Relaxed structures from a DFT study of the gas-phase ligand exchange ZrCl4 + SiH3N(CH3)2 → Zr(N(CH3)2)Cl3 + SiH3Cl

They can include metastable forms and fragments. Learned potentials proposed many of the starting structures.

A free molecule (2 C, 3 Cl, 6 H, 1 N and 1 Zr atoms, singlet), relaxed in ωB97X-D3(BJ):
13
pbc="F F F"
Zr 1.048 1.01 1.001
C -0.509 -1.607 0.146
H -0.063 -2.032 1.057
H -0.187 -2.218 -0.716
H -1.608 -1.682 0.229
N -0.095 -0.227 -0.015
C -0.627 0.444 -1.194
H -1.73 0.485 -1.17
H -0.268 1.49 -1.245
H -0.299 -0.054 -2.123
Cl 2.778 1.703 -0.432
Cl -0.28 2.855 1.604
Cl 1.839 -0.169 2.858

The reactants' complex (2 C, 4 Cl, 9 H, 1 N, 1 Si and 1 Zr atoms, singlet), relaxed in ωB97X-D3(BJ):
18
pbc="F F F"
Zr 0.924 1.202 -1.479
Cl 0.947 2.913 0.132
Cl -1.059 0.607 -2.615
Cl 2.681 -0.347 -1.371
Cl 1.785 2.496 -3.231
C -1.325 0.582 0.831
H -1.013 1.496 1.352
H -2.006 0.85 0.013
H -1.863 -0.066 1.547
N -0.128 -0.116 0.288
C 0.836 -0.34 1.398
H 0.332 -0.818 2.255
H 1.655 -0.988 1.063
H 1.257 0.622 1.723
Si -0.653 -1.705 -0.377
H -2.046 -1.594 -0.848
H -0.595 -2.657 0.763
H 0.271 -2.137 -1.442
